Relaxed crystal structures

NbSeBr (P63mc), relaxed in optB86b-vdW:
{"group": "P6_3mc", "cell": {"a": 3.404, "c": 13.288}, "sites": [["Nb", "2b", "1/3", "2/3", 0.25], ["Se", "2b", "2/3", "1/3", 0.377], ["Br", "2b", "2/3", "1/3", 0.1153]]}

NbSeCl (P63mc), relaxed in optB86b-vdW:
{"group": "P6_3mc", "cell": {"a": 3.329, "c": 13.035}, "sites": [["Nb", "2b", "1/3", "2/3", 0.25], ["Se", "2b", "2/3", "1/3", 0.3818], ["Cl", "2b", "2/3", "1/3", 0.1235]]}

TaNbSe2Cl2 (P3m1), relaxed in optB86b-vdW:
{"group": "P3m1", "cell": {"a": 3.319, "c": 13.05}, "sites": [["Nb", "1b", "1/3", "2/3", 0.25], ["Se", "1c", "2/3", "1/3", 0.3819], ["Cl", "1c", "2/3", "1/3", 0.1233], ["Ta", "1c", "2/3", "1/3", 0.7508], ["Se", "1b", "1/3", "2/3", 0.882], ["Cl", "1b", "1/3", "2/3", 0.6235]]}

TaNbSe2Cl2 (Pmn21), relaxed in optB86b-vdW:
{"group": "Pmn2_1", "cell": {"a": 3.336, "b": 13.039, "c": 5.745}, "sites": [["Nb", "2a", 0, 0.9998, 0], ["Se", "2a", 0, 0.1332, 0.3364], ["Cl", "2a", 0, 0.8764, 0.3314], ["Ta", "2a", 0, 0.5008, 0.3021], ["Se", "2a", 0, 0.3666, -0.0341], ["Cl", "2a", 0, 0.6234, -0.0298]]}

TaNbSe2Br2 (Pmn21), relaxed in optB86b-vdW:
{"group": "Pmn2_1", "cell": {"a": 3.406, "b": 13.306, "c": 5.885}, "sites": [["Nb", "2a", 0, 0.9997, 0], ["Se", "2a", 0, 0.1271, 0.3348], ["Br", "2a", 0, 0.8671, 0.3322], ["Ta", "2a", 0, 0.5008, 0.3182], ["Se", "2a", 0, 0.3727, 0.9836], ["Br", "2a", 0, 0.6328, 0.9855]]}

TaNbSe2Cl2 (Pmn21), relaxed in r2SCAN:
{"group": "Pmn2_1", "cell": {"a": 3.355, "b": 13.595, "c": 5.779}, "sites": [["Nb", "2a", 0, 0.9996, 0], ["Se", "2a", 0, 0.126, 0.3363], ["Cl", "2a", 0, 0.8816, 0.3316], ["Ta", "2a", 0, 0.5009, 0.285], ["Se", "2a", 0, 0.3741, 0.9489], ["Cl", "2a", 0, 0.6179, 0.9528]]}
